Relaxed structures from a DFT study of interstitial H near the interface of amorphous HfO2 on amorphous InGa3Zn2O8

They can include metastable forms and reference structures, such as a clean host or a free molecule. Learned potentials proposed many of the starting structures, and made any amorphous part.

A periodic cell (Ga60HHf80In20O320Zn40, net moment 1 μB), relaxed in HSE06:
521
Lattice="11 11 0 -11 11 0 0 0 25.96" pbc="T T T"
O -4.749 8.404 0.014
O 6.245 8.409 0.015
Ga 0.856 4.851 0.163
Ga 0.855 15.85 0.161
O 0.638 1.347 0.401
O 0.635 12.347 0.403
Ga -9.209 9.371 0.564
Ga 1.79 9.372 0.564
O 4.496 5.753 0.735
O -6.714 10.99 0.666
O 4.283 10.992 0.665
O 4.499 16.751 0.734
O -0.735 5.85 0.931
O 0.463 8.112 0.852
O -7.578 8.462 0.908
O 3.421 8.463 0.91
O -0.733 16.851 0.929
O 0.454 19.12 0.856
Zn -6.237 12.892 0.995
Zn 4.763 12.892 0.994
In -1.244 2.438 1.109
In -1.246 13.442 1.11
O -3.288 9.968 1.288
O 7.715 9.964 1.288
O 1.814 5.516 1.65
O 1.814 16.517 1.646
O -3.825 5.851 1.702
Zn 7.295 11.848 1.689
Zn -3.706 11.852 1.691
O -3.827 16.852 1.702
Zn -3.935 7.968 1.776
Zn 7.063 7.97 1.774
In -1.221 9.802 1.827
In 9.782 9.796 1.825
O -9.954 10.38 1.96
O 1.04 10.379 1.96
Ga -6.509 9.776 2.093
Ga 4.489 9.775 2.091
Ga -9.595 12.293 2.15
O -4.785 13.624 2.14
O 6.215 13.622 2.14
Zn -5.308 15.582 2.071
Zn 5.693 15.58 2.073
Ga 1.403 12.294 2.151
O -7.848 13.03 2.193
O 3.15 13.032 2.191
Ga 0.5 6.776 2.254
Ga 0.501 17.776 2.252
O 0.59 3.027 2.404
In 3.455 6.766 2.448
O -2.002 7.783 2.352
O 0.588 14.029 2.404
In 3.457 17.766 2.446
O -2.006 18.778 2.355
Ga -2.114 5.62 2.531
O -1.656 11.856 2.474
O 9.348 11.851 2.471
Ga -2.116 16.625 2.533
O -2.095 3.731 2.55
O -2.095 14.736 2.552
Zn 2.607 3.849 2.697
Zn 2.605 14.85 2.697
O -5.793 8.079 2.859
O 5.206 8.079 2.859
O -5.228 11.053 2.978
O 5.772 11.05 2.974
O 1.713 7.848 3.138
O 1.716 18.848 3.134
O 4.215 4.914 3.367
O 4.214 15.915 3.367
O -0.413 5.796 3.538
O -7.659 10.166 3.482
O 3.338 10.169 3.479
O -0.413 16.8 3.538
Zn -3.456 13.888 3.611
Zn 7.546 13.881 3.611
Ga -9.491 9.651 3.731
Ga 1.506 9.653 3.731
Zn -6.954 12.01 3.712
Zn 4.047 12.012 3.708
Ga 0.149 4.072 3.889
Ga 0.145 15.075 3.889
O -0.717 9.637 3.977
O -0.715 20.633 3.974
O -9.833 11.752 4.091
O 1.164 11.756 4.09
O -2.816 6.049 4.298
O -2.815 17.047 4.303
In -1.968 7.96 4.495
Ga -4.262 10.648 4.465
Ga 6.738 10.648 4.46
In -0.922 11.787 4.504
In 10.081 11.783 4.501
In -1.968 18.959 4.496
O 1.883 4.285 4.565
O 1.881 15.286 4.564
Ga -5.574 7.875 4.711
Ga 5.427 7.876 4.709
O -3.923 8.883 4.682
O 7.078 8.883 4.683
O 3.466 6.902 4.881
O -2.981 11.953 4.948
O 8.019 11.955 4.939
O 3.466 17.903 4.883
O -0.758 2.959 5.036
O -0.761 13.963 5.039
O -4.399 14.568 5.095
O 6.603 14.569 5.091
Ga 3.449 5.058 5.157
Ga 3.447 16.059 5.157
O -7.321 12.958 5.286
O 3.679 12.966 5.279
Ga -3.787 5.196 5.554
O 1.598 9.293 5.583
Ga -3.789 16.195 5.557
O 1.6 20.291 5.584
O -5.106 6.44 5.717
O 5.892 6.44 5.716
O -5.142 11.233 5.971
O 5.857 11.238 5.963
In -9.102 12.247 6.025
In 1.898 12.261 6.02
Ga 2.75 8.023 6.125
Ga 2.752 19.023 6.131
Zn -5.938 13.909 6.17
Zn 5.062 13.914 6.167
O -6.437 8.69 6.339
O 4.561 8.693 6.334
O -1.281 7.9 6.45
O -1.284 18.9 6.453
O -0.206 0.321 6.56
O -0.205 11.326 6.562
Zn 0.001 9.321 6.685
Zn 0.005 20.316 6.689
Ga -0.56 3.398 6.802
O 4.066 4.534 6.832
Ga -3.567 12.095 6.762
Ga 7.433 12.102 6.754
Ga -0.562 14.402 6.805
O 4.064 15.536 6.831
Ga -6.269 10.375 7.108
Ga 4.727 10.381 7.099
O 1.04 2.633 7.322
O -0.465 5.142 7.29
O -3.058 5.189 7.271
O 1.042 13.642 7.321
O -0.465 16.146 7.295
O -3.06 16.187 7.276
Zn -5.347 7.233 7.415
Zn 5.647 7.236 7.413
O -7.982 10.999 7.387
O 3.016 11.01 7.379
O -1.92 2.329 7.571
Ga -1.881 6.613 7.618
O -4.686 13.319 7.573
O -1.917 13.331 7.579
O 6.314 13.323 7.567
Ga -1.881 17.61 7.618
O 2.042 7.42 7.705
O 2.042 18.423 7.712
O -2.704 10.764 7.789
O 8.292 10.766 7.778
O -3.601 7.647 8.227
O 7.393 7.647 8.228
Ga -1.1 11.652 8.196
Ga 9.897 11.651 8.19
Zn 0.923 5.889 8.274
Zn 0.923 16.891 8.283
O -5.229 10.393 8.604
O 5.767 10.398 8.596
In -3.317 3.611 8.675
O 0.406 9.802 8.661
In -3.319 14.608 8.68
O 0.408 20.798 8.663
Ga 4.203 4.671 8.768
Ga 7.435 9.418 8.839
Ga 4.205 15.674 8.768
O -6.46 6.66 8.891
O 4.539 6.661 8.89
Ga -3.559 9.413 8.851
Ga -8.804 10.336 8.903
Ga 2.192 10.347 8.892
Zn 1.775 2.654 9.024
Zn 1.774 13.665 9.025
O -0.802 6.895 9.209
Zn -5.533 12.538 9.183
Zn 5.468 12.545 9.178
O -7.232 13.878 9.153
O 3.767 13.881 9.15
O -0.811 17.896 9.215
Ga 2.844 7.392 9.441
Ga 2.845 18.389 9.45
O 2.37 5.462 9.594
O -7.55 9.176 9.588
O 3.447 9.181 9.566
O -4.993 15.642 9.556
O 6.009 15.643 9.553
O 2.366 16.463 9.602
Ga -0.276 8.688 10.011
O -9.053 11.776 9.973
O 1.95 11.783 9.969
O -1.099 11.992 10.029
O 9.901 11.994 10.021
Ga -0.282 19.689 10.012
O -2.053 9.32 10.121
O 8.939 9.328 10.109
O -3.827 13.059 10.096
O 7.171 13.07 10.092
In -4.679 6.642 10.19
In 6.318 6.645 10.184
O -2.134 4.163 10.437
O -2.148 15.17 10.447
O -4.576 8.833 10.476
O 6.412 8.837 10.469
O 1.338 7.825 10.6
O 1.333 18.825 10.603
Ga -1.443 5.866 10.677
Ga -6.136 9.886 10.673
Ga 4.852 9.89 10.658
Ga -1.451 16.872 10.684
O 1.13 3.148 10.765
O -6.179 11.705 10.769
O 4.824 11.708 10.764
O 1.116 14.156 10.762
Ga -2.692 11.941 11.011
Ga 8.308 11.957 11.003
Zn -10.526 11.442 11.13
Zn 0.481 11.448 11.131
O -2.854 6.856 11.164
In -7.691 12.997 11.206
In 3.316 13.001 11.202
O -2.859 17.875 11.17
Ga 1.848 4.81 11.402
Ga 1.841 15.808 11.417
Zn -3.754 14.473 11.571
Zn 7.26 14.492 11.569
O 3.536 4.018 11.699
O -0.023 5.323 11.691
Ga -3.048 8.809 11.671
Ga 7.939 8.837 11.655
O 3.536 15.02 11.692
O -0.039 16.325 11.704
O 0.097 9.6 11.847
O 0.08 20.594 11.844
O -5.903 6.666 11.873
O 5.102 6.662 11.873
In -0.702 3.145 12.044
In -0.712 14.146 12.039
O -3.307 10.689 12.202
O 7.68 10.709 12.188
O -6.466 9.375 12.387
O 4.49 9.37 12.365
Ga 4.732 5.051 12.537
Ga 1.142 8.033 12.491
O -2.621 13.102 12.499
O 8.384 13.111 12.495
Ga 4.731 16.052 12.531
Ga 1.136 19.03 12.493
O 0.005 1.285 12.819
O 2.113 6.317 12.819
O 0.008 12.293 12.821
O 2.108 17.318 12.82
O -8.169 11.952 12.928
O 2.829 11.963 12.927
O -4.77 15.109 12.99
O 6.227 15.108 12.983
Zn -5.298 8.056 13.188
Zn 5.672 8.074 13.172
O 1.278 3.715 13.346
O 1.294 14.733 13.335
O -0.399 7.406 13.407
O -3.393 8.247 13.358
O 7.574 8.32 13.356
H -2.913 17.079 13.415
O -0.393 18.415 13.431
Zn -0.595 10.415 13.466
Zn 10.398 10.4 13.47
Zn -7.541 10.219 13.626
Zn 3.446 10.227 13.622
O -1.288 4.202 13.814
O -1.264 15.166 13.838
Hf 0.257 5.52 13.873
Hf 0.25 16.525 13.884
Hf 1.577 1.935 14.106
O 2.114 8.61 14.056
Hf -3.575 11.789 14.092
Hf 7.424 11.8 14.084
Hf 1.579 12.957 14.101
O 2.119 19.614 14.05
O 4.305 5.236 14.38
O 4.301 16.237 14.375
Zn -2.07 7.472 14.523
Zn -2.139 18.389 14.488
Hf 3.186 6.92 14.71
O -2.061 10.671 14.721
O 8.934 10.686 14.718
O -5.259 13.013 14.721
O 5.741 13.019 14.717
Hf 3.185 17.923 14.708
O -6.069 7.929 14.967
O 4.929 7.932 14.961
O -10.461 10.778 15.06
O 0.539 10.775 15.066
Hf -5.268 14.999 15.062
Hf 5.735 15.009 15.052
O -4.863 10.605 15.273
O 6.136 10.611 15.269
O -2.516 13.112 15.341
O 8.485 13.13 15.333
O 1.666 5.679 15.365
O 1.667 16.68 15.368
O -7.695 10.572 15.527
O 3.308 10.573 15.524
O -7.954 13.436 15.502
O 3.044 13.439 15.503
O -3.673 5.045 15.603
O -0.916 5.94 15.618
O -3.671 16.02 15.625
O -0.912 16.921 15.637
O 0.422 2.174 15.766
Hf -1.864 4.083 15.81
O 0.419 13.179 15.76
Hf -1.851 15.061 15.831
Hf -1.043 11.831 16.105
Hf 9.951 11.839 16.102
Hf -6.39 11.969 16.117
Hf 4.613 11.973 16.113
O -3.031 18.889 16.139
O -3.032 7.889 16.151
Hf -9.421 9.445 16.157
Hf 1.585 9.444 16.156
Hf -4.828 8.843 16.43
Hf 6.175 8.844 16.423
O 2.722 7.67 16.6
O 2.722 18.674 16.599
O 0.008 8.097 16.716
O 0.012 19.093 16.721
O -5.597 14.934 17.048
O 5.416 14.936 17.041
O -0.04 4.103 17.056
Hf 0.681 6.186 17.08
O -0.033 15.094 17.074
Hf 0.685 17.184 17.086
Hf 1.835 2.974 17.154
Hf 1.838 13.972 17.158
O 5.498 7.165 17.55
O -0.894 10.368 17.5
O 10.107 10.37 17.493
O -5.506 7.167 17.554
O -5.05 12.19 17.617
O 5.953 12.19 17.614
O -2.55 4.261 17.724
Hf -1.861 8.478 17.744
O -2.547 15.254 17.74
Hf -1.858 19.475 17.732
Hf -4.15 5.598 17.815
Hf -4.147 16.593 17.819
O -1.466 1.821 17.879
O -6.055 9.691 17.917
O -3.512 9.671 17.906
O 4.949 9.688 17.917
O 7.492 9.671 17.898
O -8.843 10.08 17.895
O 2.163 10.076 17.895
O -1.458 12.821 17.881
O -7.5 12.856 17.887
O 3.505 12.858 17.887
O 2.175 4.815 18.009
O 2.182 15.814 18.013
Hf -7.308 8.062 18.437
Hf 3.695 8.059 18.437
O 1.057 1.763 18.561
O 1.064 12.755 18.561
O -2.756 6.829 18.684
O -2.753 17.827 18.679
Hf -5.725 13.814 18.811
Hf 5.28 13.817 18.807
Hf -0.937 3.634 18.905
O -0.24 5.748 18.915
Hf -0.932 14.632 18.918
O -0.238 16.745 18.922
O 1.668 7.498 18.992
O 1.667 18.497 18.992
Hf -4.592 10.917 19.213
Hf 6.408 10.915 19.207
Hf -0.922 11.404 19.249
Hf 10.075 11.405 19.245
Hf -8.325 11.483 19.316
Hf 2.68 11.481 19.315
O -4.898 15.724 19.443
O 6.095 15.732 19.436
O -0.862 8.416 19.547
O -0.863 19.417 19.543
O 3.842 6.42 19.661
O 3.84 17.425 19.664
O -4.087 13.074 19.806
O 6.915 13.078 19.803
Hf 1.781 5.608 19.919
Hf 1.783 16.607 19.922
O -6.374 11.92 19.986
O 4.632 11.919 19.983
O -7.731 9.402 20.089
O 3.272 9.399 20.09
O -2.636 10.79 20.108
O 8.362 10.79 20.105
O -10.222 10.768 20.171
O 0.782 10.767 20.173
O 0.737 3.883 20.324
O -2.127 4.51 20.284
O 0.746 14.878 20.327
O -2.122 15.511 20.298
O -1.117 2.061 20.448
Hf -1.54 6.493 20.448
O -6.81 14.429 20.439
O 4.193 14.428 20.437
Hf -1.54 17.497 20.449
Hf 0.968 8.755 20.508
O -1.11 13.058 20.451
Hf 0.965 19.756 20.507
O -4.862 9.739 20.922
O 6.138 9.737 20.918
O -8.633 12.582 21.133
O 2.374 12.577 21.133
Hf 4.73 5.316 21.186
Hf 4.733 16.315 21.183
O 0.408 6.78 21.271
O -2.943 7.68 21.325
Hf -3.428 14.272 21.276
Hf 7.582 14.268 21.276
O 0.408 17.781 21.273
O -2.946 18.68 21.324
Hf 0.566 2.269 21.525
Hf 0.575 13.263 21.526
O 2.656 5.592 21.745
O 2.658 16.591 21.747
Hf -2.904 9.624 21.798
Hf 8.094 9.624 21.795
Hf -6.627 9.045 21.867
Hf 4.374 9.046 21.868
O -0.737 9.462 21.93
O -0.737 20.46 21.928
O -4.373 4.912 21.988
O -5.72 7.177 22.008
O 5.277 7.178 22.008
Hf -6.793 12.999 22.003
Hf 4.213 12.999 22.001
O -4.377 15.915 21.993
O 2.28 8.434 22.14
O 2.28 19.434 22.139
O -1.877 5.724 22.502
O -6.758 10.96 22.532
O 4.247 10.96 22.533
O -4.785 13.153 22.513
O 6.221 13.15 22.512
O -1.878 16.732 22.512
O -2.306 2.798 22.909
O -2.311 13.797 22.904
O -6.774 14.964 22.902
O 4.231 14.963 22.9
Hf -3.779 6.686 22.951
Hf -3.781 17.689 22.954
O 0.484 3.451 23.124
Hf 1.627 6.767 23.071
O 0.487 14.446 23.123
Hf 1.629 17.768 23.071
O 0.424 0.926 23.238
O 0.426 11.924 23.238
O -3.863 8.728 23.457
O 7.129 8.733 23.452
O -2.339 10.742 23.483
O 8.66 10.741 23.479
Hf -0.347 10.143 23.733
Hf -0.348 21.143 23.73
Hf -1.326 4.339 23.83
Hf -1.323 15.333 23.824
O 0.344 8.209 23.978
O -6.748 8.921 24.016
O 4.247 8.921 24.017
O -7.833 12.705 24.022
O 3.168 12.705 24.021
O 0.346 19.21 23.978
O 3.087 6.354 24.41
Hf -3.904 13.226 24.41
Hf 7.098 13.223 24.41
O 3.088 17.354 24.41
O 0.293 5.788 24.495
O -5.227 5.971 24.467
O 5.772 5.974 24.47
O 0.292 16.788 24.493
Hf -7.072 10.858 24.565
Hf 3.929 10.859 24.565
Hf 1.272 2.163 24.674
O -4.914 11.323 24.708
O 6.086 11.322 24.71
Hf 1.273 13.16 24.676
Hf 4.131 4.487 24.778
O -2.577 6.709 24.751
Hf 4.132 15.485 24.776
O -2.586 17.73 24.759
O -2.983 3.984 24.985
O -9.073 10.314 24.975
O 1.925 10.317 24.976
O -2.982 14.989 24.98
Hf -3.512 9.932 25.125
Hf 7.489 9.93 25.124
Hf -0.818 7.359 25.386
Hf -6.389 7.457 25.36
Hf 4.608 7.459 25.361
O -5.584 14.019 25.41
O 5.416 14.018 25.408
Hf -0.819 18.359 25.384
O -0.336 3.493 25.523
O 2.32 3.819 25.463
O -1.404 9.423 25.488
O -0.337 14.492 25.521
O 2.32 14.819 25.461
O -1.403 20.426 25.484
Zn -3.781 5.52 25.793
Zn -3.779 16.523 25.793
O -2.782 12.363 25.898
O 8.219 12.358 25.897
